Relaxed structures from a DFT study of Al substituting for Co at the coincidence interface of B20 CoSi(001) with O-terminated α-quartz SiO2(0001)

They can include metastable forms and reference structures, such as a clean host or a free molecule. Learned potentials proposed many of the starting structures, and made any amorphous part.

A periodic cell (AlCo80O84Si116), relaxed in r2SCAN with the first 53 atoms held:
281
Lattice="8.7644 0 0 -4.3822 17.5288 0 0.4487 0.4788 22.386" pbc="T T T"
Si 4.961 2.106 0.055
Si 5.24 7.024 0.192
Co 1.742 8.999 0.379
Si 0.798 11.449 0.407
Si 0.875 2.585 0.453
Si -3.545 15.672 0.505
Si 0.904 15.664 0.513
Co 1.72 0.313 0.612
Co 6.08 4.742 0.554
Co 1.71 4.808 0.555
Si 0.775 6.864 0.585
Co 6.117 9.206 0.722
Co 1.696 13.531 0.729
Co 6.09 0.322 0.773
Co -2.66 13.545 0.801
Si -0.496 4.602 1.247
Si 8.269 0.207 1.279
Si -0.508 8.976 1.32
Si 3.877 13.313 1.329
Si 3.868 0.141 1.441
Co 3.057 2.437 1.383
Si 3.843 4.599 1.356
Co -1.408 6.84 1.446
Co 3.075 6.915 1.446
Si 3.875 9.056 1.356
Co -1.292 11.284 1.366
Si -0.504 13.457 1.439
Co 7.423 2.461 1.516
Co 2.893 11.208 1.535
Co -1.381 15.606 1.588
Co 3.031 15.618 1.562
Si 5.923 9.866 20.24
Si 1.779 1.91 20.289
Si 1.935 6.838 20.293
Si 1.665 12.05 20.29
Si -2.712 14.77 20.303
Si 1.408 17.558 20.334
Si 5.902 5.007 20.362
O 5.599 11.293 20.96
O 2.257 5.487 21.055
O 2.32 0.68 21.152
O 5.605 1.396 21.216
O 0.958 2.953 21.24
O -2.026 13.551 21.185
O 5.63 6.295 21.336
O 5.339 15.816 21.296
O 1.158 16.252 21.252
O 1.503 8 21.426
O 6.083 8.739 21.401
O 1.635 10.843 21.438
O 1.351 13.187 21.415
O 6.093 3.86 21.544
Si -2.283 12.115 22.076
Co 0.843 1.568 2.693
Co 5.2 1.59 2.749
Si 1.712 3.798 2.695
Si 6.039 3.792 2.656
Co 0.845 5.941 2.711
Co 5.187 5.953 2.684
Si 1.691 8.201 2.689
Si 6.042 8.175 2.724
Co 0.759 10.287 2.69
Co 5.2 10.342 2.785
Si -2.731 12.516 2.774
Si 1.662 12.568 2.789
Co -3.607 14.714 2.781
Co 0.809 14.729 2.838
Si -2.715 16.949 2.788
Si 1.696 16.948 2.817
Si -1.322 5.949 3.521
Si 3.068 5.975 3.543
Si -1.352 10.359 3.537
Si 3.062 1.593 3.568
Si 7.451 1.596 3.58
Co -0.4 3.724 3.603
Co 3.943 3.716 3.613
Co -0.438 8.101 3.61
Co 3.94 8.123 3.63
Si 3.047 10.357 3.581
Si -1.345 14.739 3.643
Si 3.046 14.736 3.631
Co -0.457 12.484 3.666
Co 3.916 12.482 3.678
Co -0.441 16.883 3.705
Co 3.951 16.891 3.68
Co 1.752 0.279 4.95
Co 1.756 4.629 4.889
Co 6.143 4.632 4.865
Si 0.889 6.781 4.922
Si 5.263 6.778 4.9
Co 1.737 9.034 4.881
Co 6.106 9.03 4.889
Co -2.656 13.411 4.941
Co 6.148 0.269 4.963
Si 0.892 2.403 4.961
Si 5.276 2.4 4.965
Si 0.861 11.168 4.954
Si 5.247 11.178 4.982
Co 1.739 13.4 4.959
Si -3.524 15.563 5.009
Si 0.878 15.568 5.024
Si -0.476 4.592 5.737
Si 3.896 4.595 5.735
Co -1.357 6.834 5.74
Si -0.521 8.996 5.725
Si 8.268 0.211 5.833
Co 3.046 2.434 5.848
Co 7.429 2.461 5.849
Co 3.019 6.838 5.793
Si 3.875 8.984 5.761
Co -1.378 11.228 5.834
Co 2.975 11.226 5.843
Si -0.51 13.367 5.803
Si 3.874 13.356 5.813
Si 3.889 0.222 5.851
Co -1.379 15.63 5.856
Co 3.011 15.621 5.874
Co 5.214 5.956 7.026
Co 0.809 1.541 7.127
Co 5.291 1.518 7.138
Si 1.689 3.748 7.128
Si 6.135 3.827 7.112
Co 0.835 5.898 7.077
Si 1.71 8.137 7.129
Si 6.072 8.173 7.083
Co 0.825 10.25 7.055
Co 5.169 10.301 7.103
Co 0.827 14.675 7.112
Co 5.159 14.716 7.148
Si -2.724 12.547 7.197
Si -2.697 16.916 7.211
Si 1.644 12.48 7.337
Si 1.705 16.919 7.297
Co 3.973 3.795 7.932
Si 3.076 5.971 7.933
Si -1.272 6.068 7.866
Co -0.426 8.134 7.923
Si 3.007 10.297 7.923
Si 2.95 14.612 7.924
Si -1.363 14.67 7.885
Co 3.913 8.083 8.035
Si -1.24 10.429 8.014
Co 3.896 12.481 8.011
Co -0.535 12.582 8.029
Si 7.463 1.467 8.053
Si 3.23 1.586 8.056
Co -0.422 16.821 8.128
Co -0.434 3.631 8.18
Co 3.917 16.88 8.178
Co 1.772 0.365 9.207
Co 6.25 4.878 9.179
Co 6.148 9.079 9.164
Co 1.778 4.67 9.272
Si 5.324 6.87 9.336
Co -2.751 13.378 9.35
Si 1.116 2.459 9.385
Al 5.682 2.745 9.354
Si 0.876 6.865 9.425
Co 1.793 8.931 9.373
Co 0.68 11.089 9.434
Si 5.243 11.127 9.441
Co 1.627 15.818 9.368
Co 1.843 13.255 9.63
Si -2.828 15.684 9.687
Co 5.412 0.584 9.81
Co 3.871 14.919 9.844
Co -0.572 14.904 9.931
Si 4.119 4.724 9.988
Si -0.491 9.16 9.999
Co 2.927 11.068 9.982
Co 3.287 2.529 10.116
Si -0.469 4.916 10.102
Co -1.287 7.069 10.114
Si 4.032 9.046 10.148
Co 3.006 6.689 10.259
Si 3.132 17.166 10.308
Si -0.835 12.588 10.363
Si -0.956 17.22 10.495
Si 4.066 12.868 10.628
Si 1.675 14.662 11.297
Si 1.92 5.098 11.421
Si 1.615 10.001 11.412
Si 5.406 1.584 11.633
O 4.047 8.06 11.573
O 3.843 17.694 11.712
O 0.166 4.91 11.82
O -1.187 12.176 11.94
O 7.156 6.848 11.992
O 0.173 14.919 12.025
O -1.262 17.044 12.147
O 4.103 2.43 12.175
O 0.129 9.951 12.182
O 4.303 12.727 12.257
O 2.552 14.68 12.691
O 6.557 1.869 12.751
O 2.477 4.397 12.781
O 2.464 9.665 12.792
Si -0.693 5.963 12.905
Si -0.557 11.165 13.035
Si 7.902 0.974 13.082
Si 3.611 8.572 13.078
Si -0.487 15.979 13.092
Si 3.585 3.398 13.399
Si 3.669 13.715 13.362
O 0.357 1.914 13.586
O 0.499 6.756 13.653
O 4.847 9.266 13.808
O 7.332 4.972 13.944
O 0.538 12 13.88
O 0.628 16.832 13.889
O 4.78 4.244 14.034
O 3.031 7.36 13.98
O -1.59 10.431 14.012
O 4.822 14.651 13.961
O -1.388 15.161 14.135
O 3.13 17.502 14.285
O 2.879 2.391 14.42
O 3 12.812 14.514
Si 1.647 7.003 14.759
Si 6.041 9.628 14.819
Si 1.37 2.008 14.868
Si 6.114 4.542 14.908
Si -2.669 14.591 14.936
Si 1.762 17.057 15.025
Si 1.615 12.206 15.068
O 1.411 0.554 15.533
O 6.574 8.256 15.498
O -2.414 13.084 15.466
O 1.85 5.655 15.61
O 6.51 3.19 15.689
O 1.223 8.229 15.722
O 1.95 10.782 15.732
O 2.053 15.676 15.792
O 0.947 3.162 15.912
O 5.812 5.746 15.94
O 5.647 0.705 16.019
O 5.526 10.613 15.991
O 1.026 13.252 16.16
O -2.992 15.509 16.211
Si 6.106 7.181 16.624
Si 1.479 9.537 16.634
Si 5.88 12.055 16.631
Si 1.411 4.516 16.676
Si -3.028 17.024 16.745
Si 6.013 2.096 16.779
Si 1.473 14.635 16.889
O 4.734 7.679 17.316
O 0.104 9.944 17.377
O 4.533 12.564 17.351
O 4.718 2.674 17.537
O 0.105 4.969 17.5
O 2.695 4.33 17.632
O 0.179 15.302 17.567
O -1.694 17.241 17.621
O 4.353 17.192 17.56
O 7.274 7.043 17.735
O 2.639 9.253 17.708
O -1.669 11.902 17.694
O 7.22 1.839 17.81
O 2.64 14.328 17.963
Si 3.831 8.441 18.417
Si -0.619 10.92 18.436
Si 3.793 3.556 18.53
Si -0.537 6.011 18.549
Si 3.792 13.354 18.545
Si -0.659 16.348 18.48
Si 8.174 0.787 18.59
O 0.709 1.553 19.122
O 0.354 17.43 19.12
O 4.743 9.508 19.221
O 0.476 11.821 19.222
O 4.75 4.622 19.317
O 0.648 6.804 19.286
O 4.912 14.191 19.328
O 3.208 7.384 19.45
O -1.424 9.986 19.481
O 3.056 12.275 19.518
O -1.498 15.438 19.503
O 3.057 2.621 19.586
O 7.301 5.198 19.599
O 2.914 17.592 19.734

A periodic cell (AlCo80O84Si116), relaxed in r2SCAN with the first 53 atoms held:
281
Lattice="8.7644 0 0 -4.3822 17.5288 0 0.4487 0.4788 22.386" pbc="T T T"
Si 4.961 2.106 0.055
Si 5.24 7.024 0.192
Co 1.742 8.999 0.379
Si 0.798 11.449 0.407
Si 0.875 2.585 0.453
Si -3.545 15.672 0.505
Si 0.904 15.664 0.513
Co 1.72 0.313 0.612
Co 6.08 4.742 0.554
Co 1.71 4.808 0.555
Si 0.775 6.864 0.585
Co 6.117 9.206 0.722
Co 1.696 13.531 0.729
Co 6.09 0.322 0.773
Co -2.66 13.545 0.801
Si -0.496 4.602 1.247
Si 8.269 0.207 1.279
Si -0.508 8.976 1.32
Si 3.877 13.313 1.329
Si 3.868 0.141 1.441
Co 3.057 2.437 1.383
Si 3.843 4.599 1.356
Co -1.408 6.84 1.446
Co 3.075 6.915 1.446
Si 3.875 9.056 1.356
Co -1.292 11.284 1.366
Si -0.504 13.457 1.439
Co 7.423 2.461 1.516
Co 2.893 11.208 1.535
Co -1.381 15.606 1.588
Co 3.031 15.618 1.562
Si 5.923 9.866 20.24
Si 1.779 1.91 20.289
Si 1.935 6.838 20.293
Si 1.665 12.05 20.29
Si -2.712 14.77 20.303
Si 1.408 17.558 20.334
Si 5.902 5.007 20.362
O 5.599 11.293 20.96
O 2.257 5.487 21.055
O 2.32 0.68 21.152
O 5.605 1.396 21.216
O 0.958 2.953 21.24
O -2.026 13.551 21.185
O 5.63 6.295 21.336
O 5.339 15.816 21.296
O 1.158 16.252 21.252
O 1.503 8 21.426
O 6.083 8.739 21.401
O 1.635 10.843 21.438
O 1.351 13.187 21.415
O 6.093 3.86 21.544
Si -2.283 12.115 22.076
Si 6.035 3.793 2.649
Co 0.833 1.565 2.688
Co 5.19 1.593 2.736
Si 1.706 3.797 2.687
Co 0.841 5.943 2.709
Co 5.184 5.955 2.679
Si 1.691 8.201 2.689
Si 6.042 8.175 2.724
Co 0.76 10.288 2.69
Co 5.201 10.342 2.786
Si -2.732 12.517 2.776
Si 1.663 12.569 2.791
Co 0.804 14.728 2.841
Co 5.15 14.713 2.784
Si -2.726 16.946 2.789
Si 1.687 16.945 2.814
Si -1.324 5.954 3.519
Si 3.067 5.979 3.539
Si -1.349 10.358 3.538
Si 3.048 1.586 3.556
Si 7.438 1.594 3.573
Co -0.407 3.723 3.595
Co 3.934 3.717 3.598
Co -0.437 8.099 3.61
Co 3.941 8.122 3.629
Si 3.049 10.357 3.582
Si -1.353 14.736 3.643
Si 3.039 14.741 3.637
Co -0.457 12.484 3.669
Co 3.915 12.486 3.684
Co -0.454 16.879 3.696
Co 3.938 16.893 3.688
Co 6.139 4.635 4.844
Co 1.723 0.281 4.95
Si 5.266 2.414 4.942
Co 1.756 4.634 4.87
Si 0.885 6.778 4.93
Si 5.26 6.773 4.9
Co 1.743 9.027 4.882
Co 6.115 9.026 4.888
Co -2.665 13.414 4.942
Co 6.128 0.272 4.95
Si 0.86 2.396 4.957
Si 0.864 11.165 4.954
Si 5.248 11.176 4.983
Co 1.735 13.406 4.967
Si -3.549 15.566 5.018
Si 0.864 15.571 5.028
Si -0.485 4.598 5.718
Si 3.897 4.585 5.723
Si -0.509 8.983 5.731
Si 3.864 0.206 5.831
Co 3.009 2.424 5.807
Co 7.398 2.472 5.815
Co -1.365 6.82 5.75
Co 3.029 6.819 5.797
Si 3.881 8.976 5.762
Co -1.373 11.226 5.837
Co 2.978 11.225 5.841
Si -0.513 13.369 5.801
Si 3.865 13.362 5.822
Si 8.218 0.236 5.858
Co -1.408 15.631 5.853
Co 2.988 15.636 5.892
Co 5.248 5.91 7.037
Co 5.214 1.547 7.057
Co 0.764 1.551 7.145
Si 1.716 3.756 7.094
Co 0.852 5.89 7.076
Si 1.723 8.118 7.13
Si 6.098 8.176 7.074
Co 0.841 10.247 7.051
Co 5.188 10.295 7.1
Co 0.816 14.684 7.118
Si 6.115 3.785 7.204
Si -2.723 12.543 7.189
Co 5.132 14.719 7.164
Si -2.764 16.907 7.225
Si 1.655 12.485 7.342
Si 1.667 16.968 7.302
Co 3.971 3.715 7.875
Si 3.105 5.905 7.938
Si 7.412 5.945 7.89
Co -0.401 8.083 7.9
Si 3.02 10.288 7.915
Si 2.932 14.649 7.946
Si -1.377 14.665 7.864
Si 3.165 1.537 7.97
Co -0.43 3.73 7.959
Co 3.924 8.072 8.002
Si -1.213 10.427 8.009
Co 3.912 12.48 8.008
Co -0.528 12.587 8.032
Si 7.342 1.667 8.12
Co -0.456 16.803 8.125
Co 3.826 16.972 8.185
Co 1.763 0.315 9.224
Si 5.385 6.866 9.201
Co 6.205 9.066 9.162
Co 1.767 4.595 9.325
Co -2.741 13.36 9.338
Si 1.149 2.431 9.354
Si 0.941 6.801 9.417
Co 1.824 8.904 9.374
Co 0.714 11.084 9.435
Si 5.265 11.11 9.44
Co 1.618 15.86 9.421
Co 5.715 0.721 9.55
Co 1.912 13.274 9.618
Co 6.293 3.381 9.65
Si -2.698 15.659 9.745
Co 3.941 14.974 9.818
Si 4.135 4.481 9.884
Si -0.515 4.735 9.872
Si -0.443 9.105 9.944
Co -0.525 14.764 9.89
Co 3.338 2.339 10.023
Co -1.264 6.928 9.978
Co 2.97 11.054 9.965
Si 4.067 9.012 10.135
Co 3.137 6.584 10.191
Si -0.833 12.534 10.367
Si 3.183 17.176 10.371
Si -0.704 17.465 10.386
Si 4.082 12.894 10.589
Al 6.132 5.297 11.062
Si 5.772 2.057 11.308
Si 1.666 14.667 11.286
Si 1.577 10.035 11.387
Si 1.957 5.11 11.476
O 4.08 8.072 11.586
O 3.904 17.606 11.789
O -1.192 12.128 11.938
O 0.173 14.865 12.029
O -1.025 17.115 11.996
O 4.296 2.385 12.059
O 0.477 5.171 12.217
O 6.885 6.356 12.245
O 0.147 9.921 12.236
O 4.324 12.766 12.219
O 6.74 1.97 12.644
O 2.771 4.402 12.689
O 2.523 9.792 12.725
O 2.574 14.716 12.652
Si -0.442 16.013 13.03
Si 7.971 1.01 13.088
Si 3.547 8.597 13.056
Si -0.599 11.117 13.053
Si -0.619 5.9 13.162
Si 3.787 3.321 13.295
Si 3.657 13.725 13.333
O 0.486 1.896 13.552
O 2.796 7.386 13.827
O 5.011 4.172 13.919
O 0.154 7.096 13.908
O 4.739 9.169 13.944
O -1.698 10.364 13.938
O 0.661 16.773 13.918
O 0.437 11.947 13.972
O 4.775 14.651 13.997
O -1.472 15.258 14.01
O 7.575 4.833 14.226
O 3.013 2.381 14.339
O 3.126 17.62 14.334
O 2.939 12.795 14.427
Si 1.503 2.018 14.82
Si 1.516 7.114 14.793
Si 5.986 9.612 14.853
Si -2.668 14.637 14.902
Si 6.199 4.479 14.989
Si 1.778 17.075 15.042
Si 1.585 12.225 15.074
O -2.381 13.133 15.448
O 1.517 0.579 15.52
O 1.744 5.702 15.534
O 6.559 8.271 15.557
O 6.495 3.142 15.806
O 1.993 10.846 15.792
O 2.124 15.704 15.815
O 1.072 3.168 15.868
O 5.775 5.737 15.917
O 1.323 8.292 15.853
O 5.532 10.662 15.991
O 5.599 0.669 16.069
O 1.032 13.306 16.148
O -2.949 15.548 16.192
Si 1.422 4.549 16.633
Si 6.075 7.161 16.638
Si 5.885 12.112 16.615
Si 1.513 9.627 16.715
Si -3.005 17.061 16.733
Si 5.957 2.042 16.854
Si 1.49 14.676 16.891
O 4.691 7.673 17.311
O 4.525 12.625 17.316
O 0.1 10.015 17.387
O 0.112 4.943 17.489
O 0.182 15.347 17.544
O 4.353 17.234 17.512
O 4.65 2.648 17.561
O 2.721 4.422 17.592
O 7.243 6.995 17.745
O -1.69 11.953 17.709
O -1.712 17.267 17.668
O 2.643 9.348 17.818
O 7.149 1.806 17.905
O 2.621 14.345 17.997
Si 3.825 8.45 18.433
Si -0.64 10.971 18.45
Si 3.764 3.597 18.52
Si -0.535 5.981 18.547
Si 3.784 13.366 18.544
Si -0.663 16.36 18.486
Si 8.166 0.764 18.608
O 0.696 1.534 19.14
O 0.35 17.443 19.128
O 4.765 9.496 19.218
O 0.458 11.861 19.239
O 4.753 4.636 19.308
O 0.65 6.788 19.278
O 4.907 14.188 19.337
O 3.209 7.383 19.456
O -1.424 10.009 19.484
O 3.053 12.267 19.504
O -1.49 15.426 19.502
O 3.011 2.678 19.576
O 7.312 5.174 19.611
O 2.924 17.538 19.751

A periodic cell (Co81O84Si116), relaxed in r2SCAN with the first 53 atoms held:
281
Lattice="8.7644 0 0 -4.3822 17.5288 0 0.4487 0.4788 22.386" pbc="T T T"
Si 4.961 2.106 0.055
Si 5.24 7.024 0.192
Co 1.742 8.999 0.379
Si 0.798 11.449 0.407
Si 0.875 2.585 0.453
Si -3.545 15.672 0.505
Si 0.904 15.664 0.513
Co 1.72 0.313 0.612
Co 6.08 4.742 0.554
Co 1.71 4.808 0.555
Si 0.775 6.864 0.585
Co 6.117 9.206 0.722
Co 1.696 13.531 0.729
Co 6.09 0.322 0.773
Co -2.66 13.545 0.801
Si -0.496 4.602 1.247
Si 8.269 0.207 1.279
Si -0.508 8.976 1.32
Si 3.877 13.313 1.329
Si 3.868 0.141 1.441
Co 3.057 2.437 1.383
Si 3.843 4.599 1.356
Co -1.408 6.84 1.446
Co 3.075 6.915 1.446
Si 3.875 9.056 1.356
Co -1.292 11.284 1.366
Si -0.504 13.457 1.439
Co 7.423 2.461 1.516
Co 2.893 11.208 1.535
Co -1.381 15.606 1.588
Co 3.031 15.618 1.562
Si 5.923 9.866 20.24
Si 1.779 1.91 20.289
Si 1.935 6.838 20.293
Si 1.665 12.05 20.29
Si -2.712 14.77 20.303
Si 1.408 17.558 20.334
Si 5.902 5.007 20.362
O 5.599 11.293 20.96
O 2.257 5.487 21.055
O 2.32 0.68 21.152
O 5.605 1.396 21.216
O 0.958 2.953 21.24
O -2.026 13.551 21.185
O 5.63 6.295 21.336
O 5.339 15.816 21.296
O 1.158 16.252 21.252
O 1.503 8 21.426
O 6.083 8.739 21.401
O 1.635 10.843 21.438
O 1.351 13.187 21.415
O 6.093 3.86 21.544
Si -2.283 12.115 22.076
Co 0.835 1.565 2.69
Co 5.195 1.593 2.742
Si 1.709 3.797 2.692
Si 6.041 3.795 2.654
Co 0.845 5.942 2.712
Co 5.19 5.953 2.683
Si 1.693 8.199 2.693
Si 6.045 8.175 2.727
Co 0.761 10.286 2.694
Co 5.201 10.341 2.789
Si -2.733 12.516 2.778
Si 1.663 12.568 2.793
Co 0.805 14.727 2.843
Co 5.15 14.713 2.786
Si -2.725 16.946 2.791
Si 1.69 16.946 2.817
Si -1.317 5.953 3.524
Si 3.072 5.977 3.543
Si -1.348 10.357 3.542
Si 3.053 1.587 3.557
Si 7.443 1.598 3.578
Co -0.403 3.724 3.604
Co 3.941 3.719 3.603
Co -0.434 8.096 3.617
Co 3.945 8.119 3.634
Si 3.049 10.355 3.585
Si -1.353 14.736 3.646
Si 3.039 14.74 3.639
Co -0.457 12.482 3.672
Co 3.914 12.483 3.688
Co -0.45 16.879 3.699
Co 3.939 16.894 3.693
Co 1.763 4.632 4.876
Co 6.155 4.637 4.857
Si 0.895 6.776 4.936
Si 5.273 6.772 4.906
Co 1.747 9.026 4.888
Co 6.118 9.024 4.893
Co -2.667 13.413 4.946
Co 1.727 0.281 4.95
Co 6.139 0.276 4.957
Si 0.869 2.399 4.964
Si 5.28 2.421 4.951
Si 0.863 11.161 4.961
Si 5.247 11.174 4.989
Co 1.735 13.403 4.971
Si -3.546 15.567 5.021
Si 0.868 15.572 5.031
Si -0.473 4.594 5.749
Si 3.907 4.59 5.731
Si -0.51 8.975 5.74
Si 3.876 0.213 5.832
Co 3.018 2.423 5.799
Co 7.422 2.485 5.839
Co -1.353 6.817 5.766
Co 3.041 6.822 5.804
Si 3.885 8.972 5.769
Co -1.376 11.221 5.843
Si -0.515 13.368 5.805
Si 3.863 13.359 5.827
Si 8.229 0.238 5.866
Co 2.975 11.22 5.853
Co -1.404 15.633 5.856
Co 2.99 15.638 5.897
Co 5.243 1.555 7.067
Si 1.717 3.746 7.108
Co 0.86 5.881 7.08
Co 5.29 5.915 7.052
Si 1.73 8.11 7.141
Si 6.105 8.162 7.086
Co 0.834 10.23 7.059
Co 5.178 10.286 7.108
Co 0.815 14.685 7.119
Co 0.767 1.558 7.155
Si 6.151 3.799 7.202
Si -2.73 12.543 7.194
Co 5.13 14.722 7.167
Si -2.753 16.915 7.227
Si 1.646 12.48 7.346
Si 1.683 16.973 7.311
Co 3.995 3.725 7.856
Si 3.147 5.922 7.931
Si 7.466 5.953 7.946
Co -0.399 8.074 7.938
Si 3.01 10.277 7.933
Si -1.38 14.668 7.871
Si 3.182 1.545 7.952
Co 3.948 8.066 8.033
Si -1.227 10.421 8.014
Co 3.902 12.472 8.015
Co -0.538 12.583 8.029
Si 2.93 14.644 7.951
Si 7.358 1.665 8.147
Co -0.399 3.761 8.133
Co -0.447 16.809 8.108
Co 3.847 16.967 8.199
Co 1.785 0.343 9.22
Co 1.89 4.605 9.248
Co 6.181 9.052 9.162
Si 5.398 6.782 9.252
Co -2.752 13.368 9.34
Si 1.194 2.466 9.364
Si 0.913 6.736 9.401
Co 1.804 8.883 9.386
Co 0.707 11.084 9.427
Si 5.253 11.105 9.444
Co 1.606 15.865 9.418
Co 6.174 3.266 9.525
Co 5.631 0.734 9.571
Co 1.891 13.266 9.622
Si -2.742 15.681 9.734
Co 3.911 14.97 9.836
Si 4.224 4.536 9.887
Co -0.553 14.828 9.904
Co 3.442 2.357 9.981
Si -0.458 9.139 9.96
Co 2.953 11.043 9.983
Si -0.827 4.685 10.13
Co -1.241 6.989 10.075
Si 4.06 9.002 10.143
Co 3.073 6.628 10.225
Si -0.833 12.561 10.357
Si 3.135 17.203 10.355
Si -0.731 17.402 10.4
Si 4.071 12.887 10.595
Co 5.945 5.4 10.925
Si 5.712 2.1 11.312
Si 1.661 14.657 11.293
Si 1.909 5.04 11.369
Si 1.606 9.985 11.403
O 4.072 8.041 11.577
O 0.195 4.872 11.81
O 3.863 17.655 11.76
O -1.192 12.145 11.927
O 7.036 6.646 11.987
O 0.161 14.88 12.017
O -1.056 17.123 12.024
O 4.243 2.478 12.05
O 0.142 9.935 12.205
O 4.32 12.753 12.225
O 6.688 2.006 12.64
O 2.517 4.362 12.718
O 2.547 14.677 12.675
O 2.49 9.684 12.771
Si -0.659 5.859 12.901
Si -0.562 11.15 13.035
Si -0.458 16.01 13.038
Si 7.922 1.039 13.07
Si 3.608 8.566 13.067
Si 3.661 3.366 13.286
Si 3.661 13.711 13.343
O 0.433 1.917 13.552
O 0.438 6.804 13.601
O 4.835 9.231 13.836
O 2.985 7.355 13.941
O 0.51 11.998 13.893
O 0.645 16.768 13.924
O 4.825 4.257 13.953
O 7.396 4.9 13.975
O -1.608 10.415 13.996
O 4.778 14.658 13.981
O -1.468 15.237 14.02
O 2.964 2.355 14.32
O 3.1 17.622 14.303
O 2.994 12.778 14.47
Si 1.595 7.033 14.721
Si 1.46 2.006 14.815
Si 6.032 9.631 14.828
Si 6.12 4.516 14.894
Si -2.674 14.625 14.901
Si 1.766 17.081 15.036
Si 1.606 12.222 15.06
O -2.393 13.118 15.441
O 1.475 0.564 15.51
O 6.58 8.271 15.519
O 1.773 5.695 15.588
O 6.477 3.171 15.692
O 1.187 8.275 15.666
O 1.939 10.816 15.759
O 2.123 15.719 15.82
O 1.047 3.164 15.862
O 5.816 5.749 15.892
O 5.602 0.695 16.046
O 5.524 10.645 15.975
O 1.041 13.305 16.126
O -2.958 15.531 16.193
Si 6.123 7.164 16.616
Si 1.477 9.544 16.623
Si 5.896 12.087 16.607
Si 1.43 4.522 16.652
Si -3.007 17.046 16.728
Si 5.991 2.082 16.791
Si 1.498 14.67 16.881
O 4.763 7.646 17.341
O 4.552 12.592 17.34
O 0.116 9.931 17.398
O 0.126 4.905 17.517
O 4.365 17.217 17.527
O 4.711 2.673 17.558
O 2.733 4.379 17.595
O 0.194 15.331 17.553
O -1.695 17.258 17.636
O 7.308 6.996 17.7
O 2.659 9.214 17.66
O -1.649 11.91 17.666
O 7.214 1.839 17.809
O 2.638 14.326 17.974
Si 3.842 8.428 18.412
Si -0.618 10.926 18.432
Si 3.787 3.577 18.525
Si -0.52 5.973 18.542
Si 3.794 13.353 18.544
Si -0.659 16.355 18.479
Si 8.174 0.786 18.579
O 0.701 1.547 19.131
O 0.344 17.437 19.132
O 4.742 9.507 19.218
O 0.473 11.827 19.225
O 4.747 4.634 19.32
O 0.656 6.785 19.276
O 4.906 14.187 19.34
O 3.208 7.391 19.456
O -1.43 9.996 19.475
O 3.055 12.266 19.509
O -1.498 15.428 19.492
O 3.032 2.65 19.573
O 7.303 5.189 19.6
O 2.909 17.581 19.718
